Relaxed structures from a DFT study of Cu at the coincidence interface of Al(111) with Al2-terminated α-Al2O3(0001)

They can include metastable forms and reference structures, such as a clean host or a free molecule. Learned potentials proposed many of the starting structures, and made any amorphous part.

A periodic cell (Al112CuO48), relaxed in r2SCAN with the first 32 atoms held:
161
Lattice="8.4746 4.8928 0 -8.4746 4.8928 0 0 0 24.939" pbc="T T T"
Al 4.231 2.443 0.05
Al -0.007 4.89 0.05
Al 8.468 4.89 0.05
Al 4.231 7.336 0.05
O -1.29 0.753 21.197
O -5.527 3.199 21.197
O -2.948 3.177 21.197
O 2.947 3.199 21.197
O -0.02 3.4 21.197
O -7.185 5.623 21.197
O -1.29 5.646 21.197
O 1.29 5.623 21.197
O -4.257 5.847 21.197
O 4.218 5.847 21.197
O -2.948 8.069 21.197
O -0.02 8.293 21.197
Al 1.406 2.443 21.982
Al -2.832 4.89 21.982
Al 5.643 4.89 21.982
Al 1.406 7.336 21.982
Al 4.231 2.443 22.5
Al -0.007 4.89 22.5
Al 8.468 4.89 22.5
Al 4.231 7.336 22.5
Al 1.406 2.443 24.58
Al -2.832 4.89 24.58
Al 5.643 4.89 24.58
Al 1.406 7.336 24.58
Al -1.419 2.443 24.854
Al -5.656 4.89 24.854
Al 2.818 4.89 24.854
Al -1.419 7.336 24.854
Al 2.787 1.629 2.217
Al 0.011 1.654 2.221
Al 1.422 4.048 2.221
Al -4.227 4.1 2.218
Al -1.449 4.075 2.218
Al 4.248 4.1 2.222
Al 7.026 4.073 2.217
Al -2.814 6.495 2.219
Al 0.009 6.547 2.219
Al 2.788 6.521 2.215
Al 5.66 6.495 2.219
Al 1.422 8.942 2.221
Al -1.412 0.818 4.51
Al -2.831 3.257 4.512
Al -0.012 3.259 4.511
Al 2.825 3.264 4.516
Al -7.068 5.701 4.514
Al -4.25 5.707 4.502
Al -1.415 5.712 4.515
Al 1.407 5.698 4.505
Al 4.227 5.707 4.509
Al -2.827 8.147 4.511
Al -0.012 8.149 4.51
Al 2.823 8.155 4.514
Al -4.237 2.447 6.817
Al -1.418 2.444 6.795
Al 1.412 2.444 6.811
Al -5.646 4.89 6.795
Al -2.831 4.896 6.804
Al 0.001 4.9 6.807
Al 2.825 4.897 6.794
Al 5.658 4.894 6.802
Al 8.47 4.892 6.807
Al -4.232 7.339 6.807
Al -1.413 7.339 6.811
Al 1.413 7.329 6.804
Al -2.829 1.64 9.126
Al -0.02 1.621 9.09
Al -4.249 4.07 9.123
Al -1.442 4.094 9.072
Al 1.411 4.094 9.091
Al 4.261 4.089 9.065
Al -5.638 6.515 9.094
Al -2.829 6.531 9.134
Al -0.011 6.517 9.131
Al 2.831 6.519 9.126
Al 1.408 8.938 9.07
Al -1.408 8.966 9.134
Al -0.096 3.296 11.293
Al 2.898 3.328 11.291
Al -7.047 5.609 11.295
Al -2.797 3.281 11.443
Al -1.45 5.734 11.447
Al 4.237 5.67 11.442
Al 7.003 5.737 11.45
Al -0.007 8.111 11.448
Al -2.788 8.17 11.45
Al 2.789 8.174 11.441
Al -4.236 5.646 11.451
Al 1.462 5.74 11.452
Cu 1.411 2.449 12.882
Al -0.003 0.031 13.486
Al 4.2 2.436 13.486
Al 0.015 4.874 13.486
Al 4.229 7.34 13.499
Al -1.41 2.431 13.834
Al -5.65 4.906 13.835
Al 2.802 4.888 13.834
Al -1.419 7.337 13.851
O -0.022 1.5 14.85
O -4.241 3.941 14.781
O 4.22 3.938 14.77
O -1.293 4.135 14.77
O 7.17 4.139 14.78
O -7.183 4.154 14.77
O -0.008 6.392 14.781
O -2.943 6.589 14.78
O 2.934 6.592 14.779
O 5.525 6.587 14.78
O 1.301 4.154 14.85
O -5.536 6.573 14.851
Al -2.824 4.887 15.539
Al 5.636 4.888 15.539
Al 1.407 7.346 15.539
Al 1.406 2.444 15.648
Al -0.004 4.897 16.112
Al 8.461 4.89 16.112
Al -4.239 7.332 16.112
Al 4.231 7.337 16.105
O -2.83 3.396 16.921
O 5.639 3.397 16.921
O -4.114 5.636 16.934
O -1.536 5.633 16.921
O 4.349 5.637 16.921
O 6.93 5.63 16.933
O 1.403 5.853 16.933
O 0.115 8.088 16.921
O 2.7 8.085 16.921
O 1.398 0.95 16.953
O 0.117 3.198 16.953
O 2.704 3.184 16.953
Al -1.423 2.442 17.711
Al -5.652 4.888 17.711
Al 2.818 4.895 17.711
Al -1.419 7.337 17.705
Al -2.831 4.889 18.212
Al 5.642 4.89 18.212
Al 1.407 7.337 18.212
Al 1.406 2.444 18.259
O -2.711 1.695 19.06
O -0.127 1.7 19.072
O -1.426 3.937 19.063
O -6.946 4.138 19.063
O -4.362 4.146 19.06
O 1.528 4.144 19.072
O 4.115 4.149 19.063
O -5.658 6.381 19.072
O 2.816 6.383 19.06
O -2.708 6.587 19.059
O -0.126 6.595 19.059
O -1.423 8.827 19.059
Al 4.235 2.445 19.838
Al -0.01 4.893 19.838
Al 4.231 7.336 19.835
Al -0.007 9.778 19.838
Al -1.42 2.444 20.368
Al -5.656 4.889 20.368
Al 2.819 4.891 20.368
Al -1.419 7.336 20.364

A periodic cell (Al112CuO48), relaxed in r2SCAN with the first 32 atoms held:
161
Lattice="8.4746 4.8928 0 -8.4746 4.8928 0 0 0 24.939" pbc="T T T"
Al 4.231 2.443 0.05
Al -0.007 4.89 0.05
Al 8.468 4.89 0.05
Al 4.231 7.336 0.05
O -1.29 0.753 21.197
O -5.527 3.199 21.197
O -2.948 3.177 21.197
O 2.947 3.199 21.197
O -0.02 3.4 21.197
O -7.185 5.623 21.197
O -1.29 5.646 21.197
O 1.29 5.623 21.197
O -4.257 5.847 21.197
O 4.218 5.847 21.197
O -2.948 8.069 21.197
O -0.02 8.293 21.197
Al 1.406 2.443 21.982
Al -2.832 4.89 21.982
Al 5.643 4.89 21.982
Al 1.406 7.336 21.982
Al 4.231 2.443 22.5
Al -0.007 4.89 22.5
Al 8.468 4.89 22.5
Al 4.231 7.336 22.5
Al 1.406 2.443 24.58
Al -2.832 4.89 24.58
Al 5.643 4.89 24.58
Al 1.406 7.336 24.58
Al -1.419 2.443 24.854
Al -5.656 4.89 24.854
Al 2.818 4.89 24.854
Al -1.419 7.336 24.854
Al 2.769 1.634 2.2
Al 0.002 1.655 2.209
Al -4.237 4.103 2.207
Al -1.458 4.077 2.208
Al 1.416 4.052 2.213
Al 4.242 4.1 2.213
Al 7.021 4.072 2.211
Al -2.823 6.498 2.208
Al 2.784 6.524 2.208
Al 5.656 6.492 2.207
Al 0.006 6.553 2.211
Al 1.415 8.942 2.216
Al 1.388 0.807 4.501
Al -2.842 3.254 4.486
Al -0.024 3.257 4.485
Al 2.806 3.268 4.502
Al 5.634 3.257 4.507
Al -4.29 5.722 4.464
Al -1.425 5.721 4.486
Al 1.399 5.71 4.487
Al 4.228 5.713 4.485
Al 7.055 5.694 4.494
Al -0.021 8.156 4.514
Al 2.809 8.157 4.509
Al -1.419 2.398 6.744
Al -2.907 4.939 6.69
Al -0.009 4.895 6.741
Al 2.84 4.919 6.743
Al 1.394 2.423 6.798
Al -4.247 2.455 6.803
Al 4.212 2.463 6.803
Al -5.679 4.89 6.79
Al 5.646 4.887 6.803
Al 8.461 4.898 6.843
Al -1.427 7.329 6.804
Al 1.394 7.324 6.815
Al -1.691 4.052 8.788
Al 1.584 4.071 8.957
Al -4.319 4.069 9.134
Al 4.266 4.077 9.111
Al -5.659 6.499 9.113
Al -0.039 6.461 9.145
Al 2.833 6.53 9.109
Al 5.617 6.502 9.129
Al -2.872 6.552 9.113
Al 1.37 8.948 9.098
Al -1.392 8.959 9.115
Al -0.028 1.769 9.262
Cu -0.186 4.291 10.486
Al -2.562 3.308 11.432
Al 2.812 3.26 11.405
Al 5.636 3.308 11.434
Al -6.87 5.517 11.401
Al 4.22 5.65 11.44
Al 6.958 5.62 11.409
Al 0.025 8.141 11.443
Al 2.861 8.1 11.425
Al -4.199 5.609 11.459
Al 1.492 5.764 11.522
Al -1.54 5.918 11.599
Al 0.23 2.63 12.032
Al 0.019 0.032 13.49
Al -4.18 2.461 13.469
Al -0.021 4.854 13.487
Al -4.238 7.332 13.499
Al -5.634 4.876 13.861
Al 2.792 4.905 13.865
Al -1.394 7.32 13.895
Al -1.419 2.475 13.978
O -2.929 1.69 14.801
O -4.225 3.941 14.788
O 4.224 3.943 14.779
O -7.167 4.142 14.783
O 1.302 4.149 14.835
O -1.306 4.156 14.846
O 0 6.396 14.824
O -5.539 6.584 14.789
O -2.948 6.598 14.804
O 2.953 6.592 14.786
O -1.298 9.027 14.781
O -0.014 1.467 14.861
Al 1.415 2.443 15.579
Al -2.835 4.905 15.582
Al 5.645 4.874 15.558
Al 1.421 7.338 15.555
Al 4.23 2.445 16.113
Al 0.002 4.901 16.123
Al 4.231 7.333 16.109
Al -0.001 9.78 16.124
O 1.414 0.948 16.944
O 0.119 3.193 16.948
O 2.707 3.183 16.939
O -2.837 3.395 16.938
O 5.641 3.399 16.927
O -4.12 5.639 16.932
O -1.538 5.64 16.948
O 4.354 5.636 16.927
O 6.934 5.627 16.94
O 1.413 5.851 16.943
O 0.12 8.091 16.937
O 2.705 8.082 16.928
Al -1.418 2.442 17.719
Al -5.651 4.888 17.717
Al 2.823 4.89 17.714
Al -1.416 7.341 17.717
Al 1.408 2.441 18.23
Al -2.827 4.891 18.23
Al 5.645 4.892 18.221
Al 1.409 7.335 18.222
O -2.709 1.694 19.066
O -0.124 1.698 19.068
O -1.422 3.935 19.069
O -6.943 4.138 19.067
O -4.36 4.148 19.065
O 1.532 4.141 19.067
O 4.115 4.148 19.064
O -5.657 6.382 19.069
O 2.819 6.383 19.066
O -2.71 6.589 19.067
O -0.123 6.595 19.067
O -1.423 8.827 19.065
Al 4.232 2.445 19.84
Al -0.005 4.891 19.839
Al 4.232 7.337 19.839
Al -0.006 9.78 19.838
Al -1.419 2.443 20.371
Al -5.656 4.89 20.37
Al 2.819 4.891 20.369
Al -1.419 7.336 20.37

A slab (Al111CuO48), relaxed in r2SCAN with the first 32 atoms held:
160
Lattice="8.4746 4.8928 0 -8.4746 4.8928 0 0 0 36.12" pbc="T T F"
O -1.29 0.753 14.397
O -5.527 3.199 14.397
O -2.948 3.176 14.397
O 2.947 3.199 14.397
O -0.02 3.4 14.397
O -7.185 5.623 14.397
O -1.29 5.645 14.397
O 1.29 5.623 14.397
O -4.257 5.846 14.397
O 4.218 5.846 14.397
O -2.948 8.069 14.397
O -0.02 8.293 14.397
Al 1.406 2.443 15.181
Al -2.832 4.889 15.181
Al 5.643 4.889 15.181
Al 1.406 7.336 15.181
Al 4.231 2.443 15.699
Al -0.007 4.889 15.699
Al 8.468 4.889 15.699
Al 4.231 7.336 15.699
Al 1.406 2.443 17.78
Al -2.832 4.889 17.78
Al 5.643 4.889 17.78
Al 1.406 7.336 17.78
Al -1.419 2.443 18.053
Al -5.656 4.889 18.053
Al 2.818 4.889 18.053
Al -1.419 7.336 18.053
Al 4.231 2.443 18.189
Al -0.007 4.889 18.189
Al 8.468 4.889 18.189
Al 4.231 7.336 18.189
Al 4.21 2.455 6.495
Al -0.023 4.901 6.506
Al 8.449 4.897 6.501
Al 4.213 7.349 6.503
Al -1.423 2.44 7.136
Al -5.661 4.888 7.134
Al 2.815 4.887 7.134
Al -1.426 7.333 7.134
O 0.004 1.503 7.986
O 2.918 1.701 7.979
O -4.233 3.948 7.985
O 4.241 3.95 7.985
O -1.318 4.148 7.979
O 1.289 4.127 7.983
O 7.156 4.148 7.979
O 0.004 6.394 7.984
O -2.947 6.573 7.984
O 2.919 6.595 7.979
O 5.527 6.573 7.983
O 1.288 9.02 7.983
Al 1.405 2.444 8.763
Al -2.833 4.891 8.763
Al 5.642 4.891 8.763
Al 1.404 7.337 8.763
Al 4.231 2.443 9.243
Al -0.006 4.889 9.247
Al 8.468 4.89 9.245
Al 4.231 7.336 9.246
O 1.402 0.949 10.121
O 0.113 3.194 10.121
O 2.702 3.186 10.12
O -2.835 3.395 10.121
O 5.639 3.395 10.121
O -4.124 5.641 10.12
O -1.535 5.633 10.121
O 4.35 5.641 10.121
O 6.939 5.633 10.121
O 1.402 5.841 10.121
O 0.113 8.087 10.12
O 2.702 8.079 10.12
Al -1.419 2.443 10.891
Al -5.656 4.89 10.891
Al 2.818 4.889 10.891
Al -1.42 7.336 10.891
Al 1.406 2.443 11.406
Al -2.832 4.889 11.406
Al 5.643 4.889 11.406
Al 1.406 7.336 11.405
O -2.709 1.692 12.261
O -0.124 1.702 12.261
O -1.425 3.935 12.261
O -6.946 4.138 12.261
O -4.362 4.148 12.261
O 1.528 4.138 12.261
O 4.113 4.148 12.261
O -5.662 6.381 12.261
O 2.813 6.381 12.261
O -2.709 6.585 12.261
O -0.124 6.594 12.261
O -1.425 8.828 12.261
Al 4.23 2.443 13.021
Al -0.006 4.889 13.021
Al 8.468 4.889 13.021
Al 4.23 7.336 13.021
Al -1.419 2.443 13.551
Al -5.656 4.889 13.551
Al 2.818 4.89 13.551
Al -1.419 7.335 13.551
Al 2.796 1.625 20.375
Al 0.007 1.654 20.382
Al -4.232 4.101 20.374
Al -1.443 4.071 20.376
Al 1.426 4.058 20.378
Al 4.243 4.101 20.372
Al 7.034 4.071 20.375
Al -2.811 6.502 20.374
Al 0.005 6.548 20.373
Al 2.794 6.516 20.37
Al 5.663 6.503 20.378
Al 1.425 8.951 20.379
Al -1.414 0.816 22.708
Al -2.833 3.249 22.697
Al -0.015 3.258 22.706
Al 2.819 3.262 22.7
Al -7.072 5.697 22.707
Al -4.252 5.705 22.693
Al -1.416 5.712 22.693
Al 1.404 5.697 22.693
Al 4.218 5.708 22.692
Al -2.832 8.139 22.692
Al -0.015 8.155 22.698
Al 2.823 8.155 22.693
Al -0.007 0.017 25.041
Al -1.4 2.432 25.029
Al 1.389 2.432 25.045
Al -5.646 4.882 25.006
Al -2.822 4.884 25.027
Al -0.007 4.902 25.013
Al 2.806 4.885 25.014
Al 5.63 4.881 25.018
Al -4.256 7.326 25.023
Al -1.419 7.347 25.014
Al 1.405 7.348 25.027
Al 4.237 7.33 25.021
Cu -0.008 1.627 27.247
Al -2.794 1.627 27.313
Al 2.772 1.62 27.32
Al -1.4 4.037 27.316
Al 1.382 4.04 27.316
Al -7.09 4.111 27.319
Al -4.249 4.072 27.322
Al 4.22 4.069 27.323
Al 7.072 4.103 27.315
Al -2.834 6.523 27.326
Al -0.013 6.521 27.324
Al 2.817 6.514 27.327
Al -1.398 0.822 29.604
Al 1.369 0.824 29.61
Al -0.012 3.221 29.602
Al -2.845 3.264 29.65
Al 4.24 5.704 29.65
Al 2.818 3.255 29.658
Al 5.644 3.265 29.652
Al -4.255 5.704 29.651
Al -1.422 5.69 29.655
Al 1.397 5.695 29.652
Al -0.007 8.14 29.651
Al 2.806 8.151 29.653

A slab (Al111CuO48), relaxed in r2SCAN with the first 32 atoms held:
160
Lattice="8.4746 4.8928 0 -8.4746 4.8928 0 0 0 36.12" pbc="T T F"
O -1.29 0.753 14.397
O -5.527 3.199 14.397
O -2.948 3.176 14.397
O 2.947 3.199 14.397
O -0.02 3.4 14.397
O -7.185 5.623 14.397
O -1.29 5.645 14.397
O 1.29 5.623 14.397
O -4.257 5.846 14.397
O 4.218 5.846 14.397
O -2.948 8.069 14.397
O -0.02 8.293 14.397
Al 1.406 2.443 15.181
Al -2.832 4.889 15.181
Al 5.643 4.889 15.181
Al 1.406 7.336 15.181
Al 4.231 2.443 15.699
Al -0.007 4.889 15.699
Al 8.468 4.889 15.699
Al 4.231 7.336 15.699
Al 1.406 2.443 17.78
Al -2.832 4.889 17.78
Al 5.643 4.889 17.78
Al 1.406 7.336 17.78
Al -1.419 2.443 18.053
Al -5.656 4.889 18.053
Al 2.818 4.889 18.053
Al -1.419 7.336 18.053
Al 4.231 2.443 18.189
Al -0.007 4.889 18.189
Al 8.468 4.889 18.189
Al 4.231 7.336 18.189
Al 4.21 2.456 6.493
Al -0.022 4.902 6.505
Al 8.449 4.898 6.5
Al 4.214 7.35 6.502
Al -1.423 2.44 7.134
Al -5.661 4.888 7.133
Al 2.815 4.887 7.133
Al -1.426 7.333 7.133
O 0.004 1.504 7.985
O 2.919 1.702 7.978
O -4.232 3.949 7.984
O 4.242 3.95 7.984
O -1.318 4.149 7.978
O 1.289 4.127 7.982
O 7.156 4.149 7.978
O 0.005 6.395 7.983
O -2.947 6.573 7.983
O 2.919 6.596 7.977
O 5.527 6.574 7.982
O 1.289 9.02 7.981
Al 1.405 2.445 8.762
Al -2.832 4.891 8.763
Al 5.642 4.891 8.762
Al 1.404 7.337 8.762
Al 4.232 2.443 9.242
Al -0.006 4.89 9.246
Al 8.469 4.89 9.244
Al 4.232 7.336 9.245
O 1.402 0.949 10.12
O 0.113 3.195 10.12
O 2.702 3.186 10.119
O -2.835 3.395 10.12
O 5.639 3.395 10.12
O -4.124 5.641 10.12
O -1.535 5.633 10.12
O 4.35 5.641 10.12
O 6.939 5.633 10.12
O 1.402 5.842 10.12
O 0.113 8.087 10.12
O 2.702 8.079 10.12
Al -1.419 2.443 10.891
Al -5.656 4.89 10.89
Al 2.818 4.889 10.89
Al -1.42 7.336 10.89
Al 1.406 2.443 11.405
Al -2.832 4.889 11.405
Al 5.643 4.889 11.405
Al 1.406 7.336 11.405
O -2.709 1.692 12.261
O -0.124 1.702 12.261
O -1.425 3.935 12.261
O -6.946 4.138 12.261
O -4.361 4.148 12.261
O 1.529 4.138 12.261
O 4.113 4.148 12.26
O -5.662 6.382 12.261
O 2.813 6.381 12.261
O -2.709 6.585 12.26
O -0.124 6.595 12.261
O -1.425 8.828 12.261
Al 4.231 2.443 13.021
Al -0.006 4.889 13.021
Al 8.468 4.889 13.021
Al 4.23 7.336 13.021
Al -1.419 2.443 13.551
Al -5.657 4.89 13.551
Al 2.818 4.889 13.55
Al -1.419 7.336 13.55
Al 2.792 1.625 20.374
Al 0.006 1.655 20.373
Al -4.231 4.101 20.377
Al -1.44 4.072 20.377
Al 1.426 4.059 20.378
Al 4.241 4.102 20.374
Al 7.031 4.07 20.373
Al -2.811 6.504 20.377
Al 0.006 6.549 20.373
Al 2.797 6.519 20.375
Al 5.662 6.506 20.381
Al 1.426 8.952 20.377
Al -5.654 3.266 22.701
Al -2.834 3.25 22.702
Al -0.015 3.259 22.699
Al 2.822 3.263 22.696
Al -7.069 5.698 22.698
Al -4.254 5.71 22.698
Al -1.416 5.713 22.7
Al 1.404 5.697 22.695
Al 4.221 5.706 22.7
Al 7.06 5.708 22.7
Al -2.833 8.144 22.698
Al -0.017 8.155 22.694
Al -1.419 2.444 25.017
Al 1.411 2.444 25.033
Al 4.227 2.449 25.029
Al -5.656 4.89 25.018
Al -2.832 4.894 25.031
Al -0.009 4.889 25.026
Al 2.815 4.886 25.021
Al 5.643 4.891 25.031
Al -1.418 7.342 25.017
Al 1.4 7.337 25.034
Al 4.226 7.335 25.025
Al -0.005 9.779 25.029
Al -2.833 1.64 27.322
Al 0.007 1.615 27.326
Al -4.243 4.069 27.322
Al -1.432 4.066 27.326
Al -2.834 6.548 27.326
Al 2.796 6.506 27.328
Al 1.39 4.064 27.351
Al 4.221 4.091 27.352
Al 7.056 4.087 27.351
Al -5.642 6.511 27.354
Al -0.033 6.515 27.352
Al 1.416 8.96 27.351
Cu -2.842 3.259 29.37
Al 1.399 0.814 29.687
Al -1.449 0.858 29.664
Al -5.608 3.252 29.66
Al -0.063 3.253 29.657
Al 2.815 3.255 29.697
Al 5.638 3.263 29.686
Al -4.213 5.659 29.66
Al -1.458 5.654 29.664
Al 1.397 5.706 29.686
Al 4.254 5.756 29.659
Al -0.008 8.152 29.692

A slab (Al111CuO48), relaxed in r2SCAN with the first 32 atoms held:
160
Lattice="8.4746 4.8928 0 -8.4746 4.8928 0 0 0 36.12" pbc="T T F"
O -1.29 0.753 14.397
O -5.527 3.199 14.397
O -2.948 3.176 14.397
O 2.947 3.199 14.397
O -0.02 3.4 14.397
O -7.185 5.623 14.397
O -1.29 5.645 14.397
O 1.29 5.623 14.397
O -4.257 5.846 14.397
O 4.218 5.846 14.397
O -2.948 8.069 14.397
O -0.02 8.293 14.397
Al 1.406 2.443 15.181
Al -2.832 4.889 15.181
Al 5.643 4.889 15.181
Al 1.406 7.336 15.181
Al 4.231 2.443 15.699
Al -0.007 4.889 15.699
Al 8.468 4.889 15.699
Al 4.231 7.336 15.699
Al 1.406 2.443 17.78
Al -2.832 4.889 17.78
Al 5.643 4.889 17.78
Al 1.406 7.336 17.78
Al -1.419 2.443 18.053
Al -5.656 4.889 18.053
Al 2.818 4.889 18.053
Al -1.419 7.336 18.053
Al 4.231 2.443 18.189
Al -0.007 4.889 18.189
Al 8.468 4.889 18.189
Al 4.231 7.336 18.189
Cu -1.595 3.868 5.204
Al -2.799 5.955 5.311
Al 3.843 2.73 6.393
Al 0.326 0.211 6.471
Al -0.047 4.872 6.686
Al -1.48 2.463 7.182
Al -5.547 4.939 7.191
Al 2.783 4.918 7.229
Al -1.509 7.364 7.268
O 0.034 1.518 7.921
O 2.917 1.781 7.931
O -7.16 4.147 7.941
O -0.014 6.41 7.923
O -2.862 1.66 7.99
O 4.265 3.962 7.972
O -4.233 4.052 8.002
O 1.241 4.15 8.018
O 7.15 4.136 7.975
O 2.839 6.545 7.962
O -1.298 4.159 8.064
O -2.882 6.549 8.121
Al 1.409 7.34 8.741
Al 1.402 2.456 8.796
Al -2.842 4.878 8.829
Al 5.66 4.92 8.758
Al 4.225 7.336 8.983
Al -4.205 7.341 9.23
Al -0.017 9.766 9.218
Al -0.024 4.882 9.34
O 1.407 0.949 10.088
O 0.112 3.175 10.14
O 2.702 3.194 10.105
O -2.838 3.411 10.112
O 5.645 3.403 10.139
O 4.359 5.638 10.082
O 6.968 5.627 10.124
O 1.379 5.833 10.138
O 0.107 8.079 10.094
O 2.685 8.074 10.076
O -1.512 5.633 10.187
O -4.136 5.664 10.158
Al -1.448 2.439 10.88
Al -5.656 4.867 10.863
Al 2.84 4.905 10.868
Al -1.418 7.346 10.907
Al 1.406 2.44 11.421
Al -2.839 4.888 11.425
Al 5.639 4.891 11.387
Al 1.415 7.336 11.384
O -6.947 4.138 12.246
O -2.708 1.69 12.253
O -0.12 1.697 12.268
O -1.428 3.93 12.274
O -4.368 4.144 12.264
O 1.527 4.138 12.264
O 4.111 4.152 12.256
O -5.67 6.385 12.267
O 2.817 6.381 12.251
O -2.71 6.587 12.279
O -0.116 6.606 12.271
O -1.423 8.829 12.262
Al 4.227 2.445 13.015
Al -0.006 4.894 13.018
Al 4.231 7.333 13.007
Al -0.006 9.78 13.014
Al -1.415 2.442 13.543
Al -5.657 4.89 13.538
Al 2.816 4.889 13.537
Al -1.419 7.337 13.55
Al 2.793 1.623 20.371
Al 0.006 1.653 20.373
Al -4.232 4.102 20.375
Al -1.441 4.071 20.375
Al 1.425 4.058 20.376
Al 4.242 4.1 20.371
Al 7.032 4.069 20.373
Al -2.812 6.501 20.379
Al 0.005 6.547 20.373
Al 2.796 6.517 20.375
Al 5.663 6.502 20.38
Al 1.425 8.95 20.375
Al -2.833 3.249 22.69
Al -5.653 3.266 22.702
Al -0.013 3.256 22.699
Al 2.822 3.26 22.694
Al -7.064 5.695 22.698
Al -4.253 5.711 22.698
Al -1.417 5.713 22.702
Al 1.401 5.692 22.694
Al 4.224 5.704 22.7
Al 7.063 5.706 22.7
Al -2.832 8.148 22.697
Al -0.017 8.155 22.692
Al -1.422 2.442 25.004
Al 1.409 2.439 25.029
Al 4.229 2.447 25.024
Al -5.647 4.881 25.03
Al -2.833 4.889 25.02
Al -0.017 4.882 25.036
Al 2.813 4.887 25.017
Al 5.641 4.902 25.043
Al -1.422 7.34 25.012
Al 1.403 7.332 25.03
Al 4.229 7.334 25.013
Al -0.005 9.778 25.024
Al -0.015 1.623 27.322
Al 1.398 4.062 27.337
Al 4.218 4.077 27.337
Al 7.056 4.075 27.337
Al -5.651 6.514 27.339
Al -2.837 6.52 27.323
Al -0.027 6.518 27.34
Al 2.817 6.514 27.328
Al 1.405 8.958 27.336
Al -2.837 1.654 27.355
Al -4.229 4.06 27.356
Al -1.448 4.055 27.359
Al -0.016 3.257 29.645
Al 1.377 0.818 29.672
Al 2.813 3.249 29.676
Al -4.245 5.689 29.653
Al -1.434 5.683 29.66
Al 1.415 5.71 29.672
Al 4.238 5.705 29.653
Al 7.037 5.697 29.652
Al -2.842 8.127 29.672
Al -0.013 8.143 29.675
Al 2.817 8.149 29.651

A slab (Al112O48), relaxed in r2SCAN with the first 32 atoms held:
160
Lattice="8.4746 4.8928 0 -8.4746 4.8928 0 0 0 36.12" pbc="T T F"
O -1.29 0.753 14.397
O -5.527 3.199 14.397
O -2.948 3.176 14.397
O 2.947 3.199 14.397
O -0.02 3.4 14.397
O -7.185 5.623 14.397
O -1.29 5.645 14.397
O 1.29 5.623 14.397
O -4.257 5.846 14.397
O 4.218 5.846 14.397
O -2.948 8.069 14.397
O -0.02 8.293 14.397
Al 1.406 2.443 15.181
Al -2.832 4.889 15.181
Al 5.643 4.889 15.181
Al 1.406 7.336 15.181
Al 4.231 2.443 15.699
Al -0.007 4.889 15.699
Al 8.468 4.889 15.699
Al 4.231 7.336 15.699
Al 1.406 2.443 17.78
Al -2.832 4.889 17.78
Al 5.643 4.889 17.78
Al 1.406 7.336 17.78
Al -1.419 2.443 18.053
Al -5.656 4.889 18.053
Al 2.818 4.889 18.053
Al -1.419 7.336 18.053
Al 4.231 2.443 18.189
Al -0.007 4.889 18.189
Al 8.468 4.889 18.189
Al 4.231 7.336 18.189
Al -2.758 6.072 5.515
Al 0.551 1.305 6.048
Al 3.888 2.803 6.45
Al -0.349 5.041 6.49
Al -1.444 2.428 7.263
Al -5.721 4.939 7.295
Al 2.678 4.909 7.279
Al -1.504 7.444 7.316
O 2.932 1.788 7.949
O -1.358 4.16 7.922
O -0.04 6.408 7.926
O 0.088 1.586 7.96
O -2.885 1.681 7.961
O 4.232 3.98 7.978
O -4.292 4.076 7.97
O 7.098 4.166 8.016
O 2.818 6.543 7.955
O 1.346 8.989 8.023
O 1.265 4.14 8.101
O -2.905 6.563 8.102
Al -2.883 4.883 8.798
Al 5.639 4.942 8.767
Al 1.397 7.335 8.758
Al 1.43 2.487 8.868
Al 4.193 7.353 8.973
Al -0.002 9.756 9.096
Al -0.006 4.892 9.276
Al -4.208 7.345 9.254
O 1.416 0.964 10.101
O 0.095 3.196 10.146
O 2.717 3.192 10.144
O -2.839 3.416 10.072
O -1.516 5.623 10.14
O 4.354 5.645 10.075
O 6.963 5.644 10.107
O 1.378 5.842 10.143
O 0.103 8.074 10.095
O 2.707 8.06 10.106
O 5.631 3.397 10.152
O -4.137 5.66 10.155
Al -1.45 2.44 10.867
Al -5.665 4.864 10.864
Al 2.837 4.915 10.875
Al -1.413 7.342 10.889
Al 1.402 2.436 11.444
Al -2.837 4.888 11.406
Al 5.649 4.894 11.382
Al 1.41 7.338 11.382
O -2.71 1.695 12.248
O -0.123 1.699 12.275
O -1.435 3.933 12.267
O -6.946 4.138 12.251
O -4.362 4.145 12.263
O 1.524 4.137 12.273
O 4.115 4.159 12.263
O -5.668 6.384 12.279
O 2.813 6.378 12.258
O -2.706 6.583 12.271
O -0.122 6.603 12.268
O -1.423 8.831 12.262
Al 4.232 2.448 13.009
Al -0.011 4.893 13.011
Al 4.229 7.334 13.001
Al -0.007 9.78 13.007
Al -1.418 2.442 13.537
Al -5.654 4.891 13.535
Al 2.816 4.889 13.537
Al -1.419 7.337 13.54
Al 2.796 1.626 20.375
Al 0.008 1.657 20.373
Al -4.23 4.103 20.374
Al -1.442 4.072 20.375
Al 1.427 4.059 20.378
Al 4.245 4.104 20.374
Al 7.033 4.072 20.375
Al -2.81 6.505 20.378
Al 0.007 6.55 20.374
Al 2.795 6.519 20.374
Al 5.665 6.505 20.378
Al 1.428 8.952 20.378
Al -1.413 0.82 22.699
Al -5.651 3.266 22.699
Al -2.831 3.251 22.698
Al -0.015 3.262 22.697
Al 2.823 3.266 22.699
Al -7.068 5.697 22.698
Al -4.252 5.709 22.697
Al -1.414 5.712 22.699
Al 1.406 5.697 22.698
Al 4.223 5.709 22.697
Al -2.831 8.145 22.697
Al -0.015 8.155 22.697
Al -1.418 2.445 25.02
Al 1.408 2.444 25.033
Al 4.231 2.445 25.028
Al -5.655 4.892 25.02
Al -2.83 4.891 25.034
Al -0.007 4.89 25.028
Al 2.819 4.892 25.02
Al 5.645 4.892 25.034
Al 8.469 4.891 25.028
Al -1.418 7.339 25.02
Al 1.407 7.337 25.033
Al 4.231 7.338 25.029
Al -2.827 1.635 27.342
Al -0.008 1.63 27.342
Al -7.064 4.08 27.342
Al -4.246 4.077 27.342
Al -1.415 4.072 27.343
Al 1.411 4.08 27.342
Al 4.228 4.078 27.342
Al -5.653 6.519 27.343
Al -2.827 6.528 27.342
Al -0.009 6.522 27.342
Al 2.821 6.519 27.343
Al -1.416 8.966 27.343
Al 1.406 0.817 29.686
Al -2.832 3.265 29.686
Al -0.001 3.261 29.681
Al 2.821 3.258 29.688
Al 5.643 3.264 29.687
Al -4.238 5.708 29.681
Al -1.417 5.704 29.688
Al 1.406 5.71 29.687
Al 4.237 5.709 29.681
Al 7.058 5.705 29.688
Al -0.002 8.154 29.681
Al 2.821 8.151 29.688
